Relaxed point defects in In2PbO5 (Cmcm)

Each is one defect in a periodic cell, named by the atoms that it adds and removes. Nearby atoms may have rearranged, and its site needn't be the most stable one. Unless it was free, the lattice is the bulk crystal's, which may come from another functional.

One O vacancy (In20O49Pb10, charge +2), loosely relaxed in r2SCAN:
79
Lattice="0 0 -10.7625 0 10.8699 0 10.2216 5.4349 0" pbc="T T T"
In 0.001 1.56 -10.079
In 6.106 6.942 -10.071
In 2.04 6.99 -10.057
In 4.118 12.375 -10.072
In 8.182 12.426 -10.058
O 2.059 2.203 -9.967
O 8.165 7.641 -9.966
O 4.08 7.646 -9.926
O 0.001 7.655 -9.901
O 6.142 13.083 -9.929
O 6.321 4.935 -9.555
O 3.887 10.37 -9.555
O 2.287 4.972 -9.534
O 7.912 10.41 -9.534
O 10.214 15.843 -9.54
O 4.103 2.564 -8.071
Pb 2.1 3.473 -8.105
Pb 6.129 3.48 -8.07
O 6.119 8.001 -8.071
O 10.22 8.083 -8.148
Pb 4.092 8.916 -8.068
Pb 8.121 8.913 -8.105
O 2.032 8.063 -8.04
Pb 0.001 8.929 -8.048
O 8.19 13.499 -8.043
O 1.878 4.874 -6.572
O 5.893 4.913 -6.572
O 4.338 10.348 -6.571
O 8.363 10.313 -6.574
O 2.043 2.144 -6.262
In 10.219 7.016 -6.299
O 0 7.584 -6.253
O 8.178 7.583 -6.261
O 0.003 10.408 -6.349
O 4.085 7.609 -6.2
O 6.136 13.043 -6.203
In 2.078 6.899 -6.098
In 6.126 6.928 -6.083
In 8.14 12.336 -6.1
In 4.095 12.362 -6.083
In 2.061 3.874 -4.698
In 6.129 3.911 -4.684
In 0.003 9.101 -4.724
In 4.096 9.347 -4.683
In 8.163 9.311 -4.701
O 0 2.946 -4.556
O 2.045 8.661 -4.567
O 8.18 14.098 -4.569
O 4.087 3.225 -4.538
O 6.137 8.662 -4.538
O 2.06 5.908 -4.18
O 6.396 5.933 -4.176
O 8.141 11.344 -4.181
O 3.819 11.368 -4.175
O 2.029 2.903 -2.67
Pb 2.056 7.39 -2.691
Pb 6.113 7.386 -2.693
O 0 8.297 -2.719
O 4.075 8.271 -2.709
O 8.195 8.338 -2.672
Pb 4.111 12.819 -2.691
Pb 8.165 12.823 -2.69
O 6.148 13.706 -2.709
Pb 0 2.177 -2.547
O 0.008 0.528 -1.324
O 5.929 5.938 -1.209
O 1.917 5.97 -1.18
O 4.315 11.37 -1.209
O 8.341 11.404 -1.181
O 4.11 3.238 -0.858
O 2.03 8.713 -0.853
O 6.114 8.675 -0.86
O 8.192 14.147 -0.853
O 0.001 3.336 -0.734
In 6.152 3.926 -0.695
In 2.117 3.969 -0.661
In 0.001 9.349 -0.689
In 4.072 9.36 -0.694
In 8.108 9.406 -0.66

One O vacancy (In20O49Pb10, charge +1, atomic moments summing to 0.8 μB), loosely relaxed in r2SCAN:
79
Lattice="0 0 -10.7625 0 10.8699 0 10.2216 5.4349 0" pbc="T T T"
In -0.001 1.544 -10.076
In 2.037 6.961 -10.06
In 6.109 6.953 -10.08
In 4.114 12.385 -10.08
In 8.186 12.402 -10.061
O 2.057 2.182 -9.949
O 0.002 7.634 -9.886
O 4.071 7.625 -9.927
O 8.165 7.621 -9.949
O 6.151 13.062 -9.927
O 2.173 4.94 -9.566
O 6.26 4.935 -9.562
O 3.957 10.369 -9.562
O 8.035 10.379 -9.567
O 10.22 15.827 -9.446
O 4.113 2.573 -8.081
Pb 2.099 3.465 -8.106
Pb 6.133 3.473 -8.078
O 6.111 8.009 -8.082
O 10.22 8.086 -8.145
Pb 4.091 8.906 -8.079
Pb 8.122 8.904 -8.106
O 2.033 8.051 -8.036
Pb 0 8.921 -7.994
O 8.19 13.486 -8.036
O 1.973 4.895 -6.587
O 5.985 4.924 -6.586
O 8.26 10.334 -6.588
O 4.244 10.357 -6.586
O 2.057 2.146 -6.271
In 10.219 7.05 -6.267
O 8.163 7.587 -6.269
O 0.001 10.436 -6.297
O 0.002 7.597 -6.216
O 4.087 7.62 -6.203
O 6.135 13.054 -6.203
In 2.086 6.915 -6.092
In 6.123 6.946 -6.086
In 4.1 12.38 -6.085
In 8.137 12.354 -6.092
O 0 3.112 -4.671
In 2.052 3.899 -4.692
In 6.122 3.931 -4.687
In 0.002 9.143 -4.68
In 8.172 9.337 -4.694
In 4.102 9.364 -4.686
O 4.091 3.25 -4.568
O 2.053 8.686 -4.552
O 6.133 8.686 -4.568
O 8.171 14.124 -4.552
O 2.072 5.936 -4.184
O 6.318 5.955 -4.178
O 3.901 11.388 -4.179
O 8.146 11.374 -4.184
O 2.057 2.908 -2.702
Pb 2.069 7.395 -2.68
Pb 6.136 7.426 -2.693
Pb 10.219 7.38 -2.665
O 0.002 8.286 -2.699
O 4.087 8.291 -2.704
O 8.164 8.347 -2.701
Pb 8.156 12.834 -2.682
Pb 4.086 12.858 -2.693
O 6.136 13.727 -2.704
O 0.005 0.425 -1.156
O 6.004 5.95 -1.219
O 1.934 5.953 -1.196
O 4.225 11.383 -1.22
O 8.301 11.392 -1.196
O -0.001 3.223 -0.824
O 4.097 3.255 -0.83
O 2.043 8.69 -0.833
O 6.125 8.691 -0.83
O 8.181 14.129 -0.833
In 2.053 3.925 -0.705
In 6.138 3.929 -0.694
In 4.085 9.362 -0.694
In 8.17 9.365 -0.704
In 0.003 9.298 -0.619

One Pb vacancy (In20O50Pb9, charge -4), loosely relaxed in r2SCAN:
79
Lattice="0 0 -10.7625 0 10.8699 0 10.2216 5.4349 0" pbc="T T T"
O 0.004 7.365 -10.454
In 6.132 6.949 -10.062
In 4.095 12.387 -10.065
In 10.215 6.84 -10.016
In 1.992 6.983 -10.044
O 4.105 7.612 -9.995
In 8.238 12.428 -10.042
O 6.126 13.047 -9.997
O 2.046 2.166 -9.921
O 8.169 7.626 -9.934
O 2.013 4.915 -9.56
O 6.018 4.917 -9.544
O 4.146 10.355 -9.542
O 8.197 10.364 -9.55
O 10.038 15.772 -9.531
O 0 2.609 -8.07
O 4.116 2.581 -8.076
Pb 6.228 3.408 -8.076
Pb 2.053 3.452 -8.073
O 2.132 7.843 -8.076
O 6.109 8.014 -8.071
Pb 3.997 8.842 -8.071
Pb 8.171 8.889 -8.074
O 8.095 13.283 -8.068
O 2.014 4.926 -6.595
O 6.076 4.921 -6.605
O 0.208 10.35 -6.592
O 4.208 10.352 -6.604
O 8.211 10.353 -6.586
O 2.056 2.19 -6.213
O 4.099 7.612 -6.151
O 8.177 7.604 -6.224
O 6.121 13.049 -6.153
In 0.006 1.416 -6.121
In 1.987 6.991 -6.104
In 6.128 6.954 -6.081
In 4.094 12.384 -6.087
In 8.233 12.421 -6.103
O 0 7.366 -5.687
In 0.012 9.34 -4.826
In 6.116 3.922 -4.695
In 2.036 3.96 -4.694
In 4.113 9.356 -4.694
In 8.196 9.389 -4.689
O 4.071 3.274 -4.565
O 6.16 8.707 -4.564
O 0.005 3.307 -4.545
O 2.096 8.745 -4.499
O 8.139 14.188 -4.525
O 2.263 5.967 -4.165
O 6.171 5.96 -4.173
O 10.116 5.955 -4.162
O 4.016 11.393 -4.178
O 7.956 11.401 -4.165
Pb 0 1.969 -2.688
O 2.055 2.888 -2.696
Pb 2.022 7.447 -2.688
Pb 6.143 7.441 -2.69
O 0.002 8.309 -2.69
O 4.137 8.311 -2.689
O 8.17 8.325 -2.687
Pb 4.082 12.874 -2.695
Pb 8.203 12.886 -2.696
O 6.088 13.747 -2.696
O 0.114 0.518 -1.217
O 2.268 5.962 -1.22
O 6.207 5.958 -1.209
O 4.062 11.394 -1.212
O 7.972 11.403 -1.219
O 2.088 8.748 -0.86
O 8.132 14.183 -0.883
O 4.065 3.269 -0.819
O 6.153 8.71 -0.821
O 10.219 8.742 -0.836
In 2.028 3.949 -0.694
In 6.114 3.921 -0.69
In 4.109 9.356 -0.688
In 8.189 9.396 -0.687
In 10.218 14.776 -0.548

One Pb vacancy (In20O50Pb9, charge -3, atomic moments summing to 0.9 μB), relaxed in r2SCAN:
79
Lattice="0 0 -10.7625 0 10.8699 0 10.2216 5.4349 0" pbc="T T T"
O 0.006 7.418 -10.369
In 6.129 6.941 -10.062
In 4.104 12.38 -10.067
In 0.001 1.504 -10.023
In 2 6.98 -10.036
O 4.109 7.612 -10.006
In 8.234 12.423 -10.034
O 6.127 13.047 -10.006
O 2.054 2.164 -9.921
O 8.165 7.631 -9.932
O 2.001 4.91 -9.567
O 8.188 10.359 -9.557
O 5.998 4.913 -9.545
O 4.125 10.352 -9.543
O 9.979 15.848 -9.496
O 0.002 2.637 -8.072
O 4.119 2.573 -8.076
Pb 6.22 3.413 -8.075
Pb 2.074 3.46 -8.072
O 2.14 7.853 -8.076
O 6.107 8.009 -8.069
Pb 4.005 8.844 -8.069
Pb 8.153 8.896 -8.071
O 8.086 13.292 -8.069
O 0.229 10.412 -6.656
O 2.028 4.921 -6.586
O 6.091 4.919 -6.6
O 4.229 10.347 -6.6
O 8.227 10.347 -6.577
O 2.062 2.193 -6.214
O 8.172 7.602 -6.221
In 0.003 1.497 -6.119
In 6.123 6.947 -6.077
In 1.992 6.985 -6.112
O 4.1 7.611 -6.139
In 4.097 12.375 -6.084
In 8.225 12.416 -6.11
O 6.117 13.047 -6.142
O 10.22 12.846 -5.77
In 0.01 9.315 -4.848
In 6.121 3.918 -4.694
In 2.042 3.953 -4.684
In 4.11 9.352 -4.693
In 8.192 9.385 -4.677
O 0.005 3.267 -4.545
O 4.071 3.272 -4.542
O 6.161 8.705 -4.542
O 2.081 8.751 -4.515
O 8.151 14.197 -4.532
O 10.168 5.919 -4.204
O 2.21 5.965 -4.164
O 6.155 5.954 -4.171
O 4 11.387 -4.177
O 7.989 11.402 -4.168
Pb 0.001 1.932 -2.69
O 2.032 2.849 -2.692
Pb 2.019 7.45 -2.69
Pb 6.136 7.429 -2.688
O 0.002 8.304 -2.693
O 4.119 8.302 -2.689
O 8.194 8.286 -2.689
Pb 4.09 12.86 -2.695
Pb 8.205 12.886 -2.697
O 6.104 13.738 -2.694
O 0.065 0.484 -1.169
O 2.23 5.966 -1.217
O 6.225 5.954 -1.206
O 4.077 11.388 -1.211
O 8.028 11.403 -1.219
O 2.075 8.759 -0.852
O 8.144 14.188 -0.871
O 0 3.267 -0.836
O 4.065 3.267 -0.838
O 6.155 8.709 -0.841
In 2.036 3.949 -0.704
In 6.116 3.918 -0.69
In 4.105 9.352 -0.688
In 8.184 9.391 -0.696
In 10.218 14.747 -0.546

One In vacancy (In19O50Pb10, charge -3), loosely relaxed in r2SCAN:
79
Lattice="0 0 -10.7625 0 10.8699 0 10.2216 5.4349 0" pbc="T T T"
In 2.013 6.969 -10.086
In 6.123 6.974 -10.066
In 4.077 12.401 -10.06
In 8.179 12.371 -10.091
O 10.209 13.021 -9.979
O 2.136 2.276 -9.923
O 4.069 7.631 -9.942
O 8.068 7.707 -9.915
O 6.13 13.042 -9.938
O 6.17 4.929 -9.55
O 8.377 10.389 -9.553
O 1.989 4.969 -9.548
O 0.254 10.359 -9.514
O 4.278 10.366 -9.542
Pb 2.014 3.419 -8.116
Pb 6.147 3.441 -8.072
O 2.065 7.996 -8.062
Pb 8.217 8.843 -8.113
Pb 0.006 8.941 -8.092
Pb 4.081 8.883 -8.062
O 8.171 13.438 -8.08
O 4.146 2.575 -8.028
O 6.082 8.005 -8.019
O 0.004 2.851 -7.718
O 2.196 4.888 -6.596
O 6.134 4.91 -6.582
O 7.971 10.326 -6.611
O 3.893 10.356 -6.578
O 9.981 15.787 -6.531
O 0.011 7.603 -6.259
O 2.104 2.149 -6.196
O 4.07 7.597 -6.176
O 6.175 13.032 -6.18
In 0.03 1.515 -6.051
In 2.035 6.909 -6.086
In 6.123 6.948 -6.063
O 8.152 7.566 -6.15
In 4.124 12.387 -6.065
In 8.211 12.352 -6.095
In 2.037 3.873 -4.696
In 6.158 3.909 -4.685
In 8.17 9.322 -4.706
In 4.061 9.352 -4.681
O 2.029 8.666 -4.553
O 6.096 8.698 -4.564
In 0.002 9.401 -4.632
O 4.115 3.264 -4.548
O 10.215 8.664 -4.526
O 8.199 14.123 -4.53
O 0.442 0.525 -4.195
O 1.96 5.918 -4.178
O 6.105 5.936 -4.161
O 4.326 11.373 -4.164
O 8.343 11.366 -4.196
O 2.098 2.798 -2.707
Pb 2.027 7.4 -2.682
Pb 6.137 7.428 -2.686
O 0.002 8.254 -2.68
O 4.069 8.291 -2.7
O 8.126 8.269 -2.739
Pb 8.203 12.823 -2.677
Pb 4.107 12.858 -2.688
O 6.163 13.72 -2.7
Pb 10.217 7.349 -2.632
O 9.509 5.734 -1.596
O 0.013 3.503 -1.172
O 2.168 5.943 -1.209
O 5.967 5.961 -1.2
O 7.96 11.347 -1.227
O 3.93 11.383 -1.204
O 4.128 3.275 -0.859
O 6.116 8.723 -0.865
O 2.03 8.732 -0.847
O 8.174 14.096 -0.801
In 2.019 3.884 -0.655
In 6.161 3.937 -0.699
In 8.231 9.299 -0.654
In 4.087 9.361 -0.691
In 10.204 14.941 -0.623

One In vacancy (In19O50Pb10, charge -2, atomic moments summing to 0.8 μB), loosely relaxed in r2SCAN:
79
Lattice="0 0 -10.7625 0 10.8699 0 10.2216 5.4349 0" pbc="T T T"
In 2.043 6.945 -10.077
In 6.129 6.95 -10.061
In 4.082 12.386 -10.058
In 8.174 12.372 -10.081
O 0.003 7.554 -9.966
O 2.13 2.242 -9.937
O 4.091 7.613 -9.949
O 8.083 7.677 -9.941
O 6.122 13.033 -9.937
O 6.096 4.913 -9.55
O 4.203 10.35 -9.551
O 2.029 4.954 -9.538
O 0.051 10.377 -9.538
O 8.306 10.384 -9.543
Pb 2.006 3.391 -8.12
Pb 6.131 3.438 -8.068
O 2.06 8.024 -8.08
Pb 8.228 8.822 -8.122
Pb 4.095 8.878 -8.065
Pb 0.002 8.955 -8.079
O 8.171 13.459 -8.082
O 4.128 2.56 -8.014
O 6.094 7.994 -8.017
O 0.005 2.787 -7.766
O 2.17 4.888 -6.628
O 6.159 4.91 -6.581
O 3.994 10.347 -6.579
O 8.013 10.321 -6.635
O 10.183 15.811 -6.496
O 0.005 7.618 -6.28
O 4.057 7.597 -6.176
O 6.176 13.031 -6.178
O 2.089 2.136 -6.147
In 2.031 6.917 -6.117
In 6.111 6.944 -6.067
O 8.149 7.567 -6.146
In 4.123 12.379 -6.065
In 8.202 12.352 -6.12
In 0.012 1.54 -6.036
In 2.081 3.902 -4.728
In 6.173 3.913 -4.685
In 4.054 9.346 -4.685
In 8.143 9.339 -4.735
O 0.003 3.296 -4.571
O 6.091 8.702 -4.556
In 10.22 14.811 -4.628
O 4.133 3.272 -4.546
O 2.011 8.691 -4.541
O 8.212 14.127 -4.539
O 1.995 5.939 -4.21
O 6.109 5.943 -4.163
O 4.206 11.376 -4.162
O 8.281 11.374 -4.219
O 0.106 0.545 -4.059
Pb 0.001 2.129 -2.672
O 2.094 2.847 -2.722
Pb 2.033 7.388 -2.693
Pb 6.129 7.432 -2.691
O -0.001 8.264 -2.653
O 4.056 8.273 -2.706
O 8.14 8.303 -2.738
Pb 8.194 12.813 -2.691
Pb 4.114 12.866 -2.69
O 6.176 13.713 -2.705
O 9.75 5.76 -1.545
O 2.134 5.93 -1.216
O 6.113 5.956 -1.204
O 8.022 11.347 -1.223
O 3.992 11.389 -1.205
O 0.012 3.469 -1.059
O 4.131 3.286 -0.885
O 6.108 8.728 -0.894
O 2.042 8.71 -0.832
O 8.176 14.094 -0.804
In 6.16 3.927 -0.696
In 4.082 9.361 -0.696
In 2.047 3.883 -0.638
In 8.2 9.311 -0.642
In 10.219 14.781 -0.584

One interstitial O atom (In20O51Pb10, charge -2), loosely relaxed in r2SCAN:
81
Lattice="0 0 -10.7625 0 10.8699 0 10.2216 5.4349 0" pbc="T T T"
In 2.045 6.876 -10.104
In 6.088 6.969 -10.056
In 8.224 12.404 -10.063
In 10.207 6.859 -10.035
O 8.149 7.626 -9.964
O 0.035 7.652 -10.012
O 4.052 7.652 -10.002
In 4.1 12.303 -10.045
O 6.159 13.063 -9.981
O 2.043 2.124 -9.946
O 1.887 4.842 -9.582
O 5.893 4.927 -9.57
O 4.635 10.337 -9.63
O 8.221 10.364 -9.569
O 9.636 15.769 -9.629
O 2.035 10.222 -8.394
O 4.108 2.539 -8.091
Pb 2.037 3.378 -8.085
Pb 6.19 3.449 -8.105
O 2.036 7.577 -8.081
O 6.084 8.007 -8.091
O 10.188 7.972 -8.082
Pb 8.106 8.881 -8.09
Pb 0.254 9.056 -8.126
Pb 3.817 9.061 -8.12
O 8.214 13.442 -8.1
O 2.204 4.836 -6.588
O 6.14 4.926 -6.616
O 4.471 10.352 -6.567
O 8.372 10.357 -6.618
O 9.861 15.783 -6.562
O 2.03 2.105 -6.224
O 8.131 7.622 -6.202
O 0.022 7.652 -6.19
O 4.038 7.655 -6.184
O 6.154 13.057 -6.224
In 2.027 6.875 -6.079
In 10.182 6.91 -6.102
In 6.06 6.972 -6.135
In 4.101 12.344 -6.11
In 8.218 12.406 -6.142
In 2.043 3.878 -4.703
In 6.116 3.912 -4.723
In 4.106 9.338 -4.712
In 8.194 9.352 -4.717
In 10.198 14.767 -4.711
O 0.004 3.231 -4.579
O 4.083 3.229 -4.574
O 2.04 8.71 -4.551
O 6.155 8.693 -4.531
O 8.147 14.134 -4.522
O 0.01 0.493 -4.173
O 1.887 5.917 -4.174
O 5.993 5.942 -4.209
O 3.969 11.365 -4.186
O 8.053 11.383 -4.222
Pb 0.007 1.954 -2.694
O 2.037 2.861 -2.71
Pb 2.039 7.424 -2.707
Pb 6.148 7.399 -2.716
O 4.094 8.261 -2.711
O 8.205 8.261 -2.717
Pb 4.066 12.826 -2.702
Pb 8.149 12.834 -2.716
O 6.09 13.696 -2.708
O 10.204 13.693 -2.708
O 0.192 0.491 -1.21
O 2.172 5.907 -1.245
O 6.263 5.942 -1.211
O 3.956 11.361 -1.221
O 8.244 11.371 -1.221
O 2.035 8.694 -0.871
O 6.152 8.688 -0.913
O 8.139 14.117 -0.905
O 4.071 3.225 -0.839
O 10.214 8.655 -0.846
In 2.031 3.872 -0.701
In 6.101 3.914 -0.701
In 4.104 9.339 -0.706
In 8.185 9.343 -0.695
In 10.186 14.778 -0.707

One interstitial O atom (In20O51Pb10, charge -1, atomic moments summing to 0.8 μB), loosely relaxed in r2SCAN:
81
Lattice="0 0 -10.7625 0 10.8699 0 10.2216 5.4349 0" pbc="T T T"
In 2.06 6.88 -10.102
In 10.209 6.884 -10.054
In 6.101 6.956 -10.058
In 4.103 12.366 -10.093
In 8.214 12.394 -10.074
O 2.04 2.131 -9.967
O 0.034 7.631 -9.997
O 4.066 7.634 -9.969
O 8.158 7.615 -9.951
O 6.154 13.052 -9.969
O 1.87 4.857 -9.582
O 5.919 4.919 -9.573
O 4.249 10.344 -9.624
O 8.075 10.362 -9.571
O 9.741 15.76 -9.626
O 2.049 10.428 -8.154
O 4.098 2.547 -8.099
Pb 2.034 3.386 -8.094
Pb 6.17 3.447 -8.101
O 2.033 7.721 -8.091
O 6.082 8.017 -8.086
O 10.194 7.979 -8.089
Pb 8.123 8.88 -8.091
Pb 0.153 8.969 -8.136
Pb 3.921 8.974 -8.062
O 8.216 13.454 -8.104
O 2.203 4.855 -6.605
O 6.235 4.926 -6.617
O 4.523 10.329 -6.562
O 8.371 10.352 -6.617
O 10.143 15.783 -6.569
O 2.032 2.131 -6.219
O 0.004 7.634 -6.218
O 4.039 7.634 -6.197
O 8.141 7.614 -6.219
O 6.135 13.05 -6.24
In 2.012 6.88 -6.086
In 10.188 6.938 -6.091
In 6.079 6.959 -6.119
In 4.081 12.326 -6.136
In 8.193 12.391 -6.137
In 2.052 3.88 -4.71
In 6.129 3.908 -4.724
In 4.112 9.336 -4.693
In 8.191 9.349 -4.714
In 10.213 14.762 -4.698
O 0.004 3.231 -4.577
O 4.092 3.224 -4.582
O 2.045 8.69 -4.558
O 8.163 14.115 -4.554
O 6.153 8.672 -4.539
O 1.885 5.911 -4.184
O 5.962 5.934 -4.208
O 10.068 5.927 -4.174
O 3.882 11.36 -4.212
O 8.016 11.375 -4.221
O 2.034 2.845 -2.712
Pb 2.038 7.403 -2.712
Pb 6.145 7.389 -2.712
Pb 10.216 7.39 -2.695
O 4.088 8.255 -2.714
O 8.189 8.277 -2.71
Pb 4.075 12.826 -2.73
Pb 8.151 12.826 -2.718
O 6.106 13.709 -2.717
O 10.209 13.691 -2.711
O 4.194 11.363 -1.251
O 0.198 0.488 -1.214
O 2.184 5.91 -1.242
O 6.279 5.937 -1.21
O 8.321 11.368 -1.223
O 2.032 8.691 -0.861
O 6.134 8.673 -0.876
O 8.142 14.105 -0.889
O 4.069 3.229 -0.846
O 10.201 8.654 -0.841
In 2.02 3.877 -0.712
In 6.104 3.91 -0.71
In 4.088 9.327 -0.728
In 8.165 9.344 -0.7
In 10.184 14.771 -0.731

One interstitial Pb atom (In20O50Pb11, charge +4), loosely relaxed in r2SCAN:
81
Lattice="0 0 -10.7625 0 10.8699 0 10.2216 5.4349 0" pbc="T T T"
In 2.064 6.926 -10.115
In 6.181 6.938 -10.147
In 10.154 7.002 -10.146
In 4.179 12.426 -10.126
In 8.15 12.357 -10.128
O 4.119 7.635 -9.985
O 8.178 7.637 -9.957
O 10.215 13.036 -9.973
O 6.153 13.089 -9.966
O 1.893 4.85 -9.673
O 2.048 1.807 -9.613
O 5.932 4.944 -9.601
O 7.89 10.353 -9.606
O 0.365 10.369 -9.432
O 3.676 10.371 -9.434
O 4.103 2.625 -8.092
Pb 2.043 3.53 -8.095
Pb 6.115 3.517 -8.094
O 2.043 7.958 -8.091
O 6.179 7.971 -8.085
O 10.204 8.058 -8.096
Pb 4.186 8.682 -8.09
Pb 8.193 8.953 -8.094
Pb 2.045 11.028 -8.094
O 8.13 13.406 -8.101
Pb 10.124 14.116 -8.095
O 0.412 10.372 -6.753
O 3.721 10.37 -6.753
O 2.039 1.807 -6.578
O 6.417 4.918 -6.583
O 8.38 10.378 -6.587
O 2.195 4.851 -6.516
O 4.093 7.603 -6.21
O 8.156 7.656 -6.22
O 6.13 13.073 -6.23
O 10.189 13.07 -6.2
In 2.022 6.926 -6.071
In 6.158 6.923 -6.062
In 10.129 6.993 -6.065
In 4.154 12.437 -6.046
In 8.125 12.372 -6.046
In 6.153 3.932 -4.679
In 0.024 9.327 -4.679
In 4.079 9.325 -4.688
In 8.197 9.375 -4.691
O 0.076 3.203 -4.603
O 4.044 3.221 -4.585
In 2.06 3.992 -4.56
O 2.05 8.678 -4.596
O 6.127 8.693 -4.596
O 8.193 14.12 -4.553
O 10.048 5.904 -4.253
O 5.874 5.938 -4.191
O 1.775 5.981 -4.171
O 4.069 11.347 -4.235
O 7.951 11.376 -4.167
O 2.044 2.769 -2.713
Pb 10.192 7.349 -2.724
Pb 2.043 7.446 -2.712
Pb 6.123 7.407 -2.727
O 0.015 8.301 -2.704
O 4.071 8.3 -2.717
O 8.204 8.293 -2.732
Pb 4.118 12.783 -2.701
Pb 8.186 12.842 -2.699
O 6.107 13.727 -2.692
O 6.355 5.94 -1.261
O 2.315 5.983 -1.254
O 0.019 0.476 -1.192
O 4.26 11.336 -1.174
O 8.439 11.372 -1.237
In 2.029 3.994 -0.869
O 6.117 8.684 -0.871
O 0.045 3.221 -0.838
O 4.013 3.202 -0.822
O 2.037 8.677 -0.823
O 8.182 14.127 -0.823
In 6.114 3.938 -0.733
In 0.009 9.325 -0.732
In 4.065 9.325 -0.745
In 8.158 9.367 -0.747

One interstitial Pb atom (In20O50Pb11, charge +2), loosely relaxed in r2SCAN:
81
Lattice="0 0 -10.7625 0 10.8699 0 10.2216 5.4349 0" pbc="T T T"
In 10.167 6.969 -10.169
In 4.157 12.399 -10.165
In 2.048 6.934 -10.091
In 6.167 6.902 -10.127
In 8.151 12.33 -10.118
O 8.178 7.6 -9.958
O 6.142 13.05 -9.966
O 2.051 2.096 -9.935
O 4.109 7.567 -9.949
O 10.201 13 -9.942
O 1.831 4.902 -9.608
O 5.939 4.897 -9.591
O 7.935 10.318 -9.594
O 0.088 10.331 -9.519
O 3.917 10.327 -9.538
O 0.016 2.533 -8.097
O 4.059 2.537 -8.094
Pb 2.038 3.5 -8.097
Pb 6.09 3.452 -8.095
O 6.195 7.926 -8.092
O 2.038 8.079 -8.093
Pb 4.218 8.726 -8.099
Pb 8.206 8.886 -8.098
Pb 2.039 11.03 -8.097
O 8.102 13.361 -8.097
Pb 10.079 14.164 -8.089
O 0.167 10.327 -6.652
O 3.976 10.33 -6.672
O 2.237 4.904 -6.586
O 6.359 4.883 -6.597
O 8.355 10.332 -6.602
O 2.024 2.098 -6.258
O 4.096 7.565 -6.244
O 8.154 7.615 -6.223
O 6.119 13.036 -6.233
O 10.188 13.004 -6.238
In 2.026 6.937 -6.095
In 6.143 6.895 -6.073
In 8.13 12.337 -6.067
In 10.139 6.964 -6.031
In 4.13 12.406 -6.024
In 2.05 3.907 -4.682
In 6.163 3.905 -4.685
In 0.01 9.323 -4.697
In 4.081 9.322 -4.708
In 8.165 9.346 -4.692
O 0.004 3.23 -4.568
O 4.092 3.236 -4.564
O 2.044 8.658 -4.598
O 6.115 8.663 -4.595
O 8.196 14.09 -4.572
O 1.833 5.926 -4.203
O 5.928 5.916 -4.188
O 10.055 5.906 -4.198
O 4.005 11.344 -4.201
O 7.948 11.355 -4.182
O 2.037 2.805 -2.716
Pb 2.037 7.377 -2.712
Pb 6.113 7.389 -2.72
Pb 10.199 7.382 -2.716
O 0.011 8.27 -2.707
O 4.064 8.27 -2.716
O 8.159 8.269 -2.723
Pb 4.095 12.82 -2.714
Pb 8.184 12.825 -2.71
O 6.138 13.703 -2.706
O 0.073 0.472 -1.23
O 2.247 5.927 -1.224
O 6.35 5.919 -1.25
O 4.236 11.34 -1.235
O 8.368 11.351 -1.242
O 4.07 3.231 -0.862
O 6.102 8.653 -0.854
O 10.205 8.669 -0.864
In 2.024 3.907 -0.752
O 2.032 8.655 -0.822
O 8.18 14.096 -0.829
In 6.131 3.91 -0.738
In 4.067 9.321 -0.726
In 8.137 9.34 -0.744
In 10.216 14.755 -0.714

One interstitial Pb atom (In20O50Pb11, charge +3, atomic moments summing to 0.9 μB), loosely relaxed in r2SCAN:
81
Lattice="0 0 -10.7625 0 10.8699 0 10.2216 5.4349 0" pbc="T T T"
In 10.154 6.994 -10.151
In 2.061 6.93 -10.103
In 6.178 6.931 -10.142
In 4.179 12.421 -10.138
In 8.152 12.354 -10.127
O 4.119 7.607 -9.971
O 8.176 7.633 -9.969
O 10.211 13.018 -9.962
O 6.154 13.082 -9.977
O 2.05 1.88 -9.694
O 1.898 4.862 -9.655
O 5.963 4.932 -9.598
O 7.914 10.347 -9.603
O 0.216 10.352 -9.474
O 3.814 10.354 -9.48
O 4.104 2.61 -8.092
Pb 2.044 3.515 -8.095
Pb 6.114 3.498 -8.095
O 2.043 7.966 -8.091
O 6.19 7.952 -8.087
O 10.203 8.044 -8.096
Pb 4.199 8.695 -8.091
Pb 8.193 8.934 -8.095
Pb 2.045 11.015 -8.095
O 8.119 13.387 -8.1
Pb 10.111 14.131 -8.093
O 0.278 10.355 -6.705
O 3.866 10.35 -6.711
O 6.392 4.911 -6.587
O 8.348 10.368 -6.591
O 2.037 1.883 -6.494
O 2.189 4.864 -6.534
O 4.098 7.584 -6.219
O 8.155 7.649 -6.21
O 10.189 13.045 -6.212
O 6.132 13.068 -6.22
In 2.025 6.931 -6.081
In 6.158 6.918 -6.064
In 10.129 6.988 -6.055
In 8.129 12.366 -6.052
In 4.154 12.429 -6.041
In 6.155 3.927 -4.682
In 0.018 9.336 -4.693
In 4.085 9.335 -4.7
In 8.191 9.369 -4.691
O 0.061 3.219 -4.598
O 4.054 3.233 -4.585
In 2.058 3.981 -4.591
O 2.05 8.684 -4.602
O 6.126 8.689 -4.591
O 8.194 14.118 -4.557
O 5.905 5.936 -4.187
O 10.056 5.915 -4.229
O 1.808 5.978 -4.176
O 4.053 11.357 -4.22
O 7.974 11.374 -4.169
O 2.044 2.798 -2.713
Pb 6.118 7.413 -2.724
Pb 10.197 7.368 -2.721
Pb 2.043 7.451 -2.712
O 0.016 8.308 -2.705
O 4.071 8.308 -2.715
O 8.195 8.296 -2.728
Pb 4.112 12.802 -2.705
Pb 8.19 12.848 -2.703
O 6.115 13.729 -2.698
O 6.334 5.938 -1.261
O 0.035 0.485 -1.208
O 2.282 5.98 -1.249
O 4.251 11.347 -1.199
O 8.409 11.371 -1.242
O 6.116 8.682 -0.866
O 0.035 3.234 -0.839
O 4.027 3.218 -0.827
In 2.031 3.981 -0.836
O 2.037 8.682 -0.815
O 8.183 14.122 -0.829
In 6.12 3.932 -0.734
In 0.003 9.333 -0.718
In 4.071 9.333 -0.725
In 8.156 9.363 -0.746
